Relaxed crystal structures

YInO3 (Pnma), relaxed in HSE06:
{"group": "Pnma", "cell": {"a": 5.781, "b": 8.141, "c": 5.473}, "sites": [["Y", "4c", 0.0639, 0.25, 0.4761], ["In", "4a", 0, 0, 0], ["O", "4c", 0.43, 0.25, 0.6436], ["O", "8d", 0.1925, 0.5757, 0.6892]]}

BaSrInNbO6 (F-43m), relaxed in HSE06:
{"group": "F-43m", "cell": {"a": 8.223}, "sites": [["Ba", "4a", 0, 0, 0], ["Sr", "4b", 0.5, 0.5, 0.5], ["In", "4c", 0.25, 0.25, 0.25], ["Nb", "4d", 0.75, 0.75, 0.75], ["O", "24g", 0.5102, 0.25, 0.25]]}

Ba3In2WO9 (P-3m1), relaxed in HSE06:
{"group": "P-3m1", "cell": {"a": 5.88, "c": 7.202}, "sites": [["Ba", "1a", 0, 0, 0], ["Ba", "2d", "1/3", "2/3", 0.3116], ["In", "2d", "1/3", "2/3", 0.8324], ["W", "1b", 0, 0, 0.5], ["O", "3e", 0.5, 0, 0], ["O", "6i", 0.1547, 0.8453, 0.6519]]}
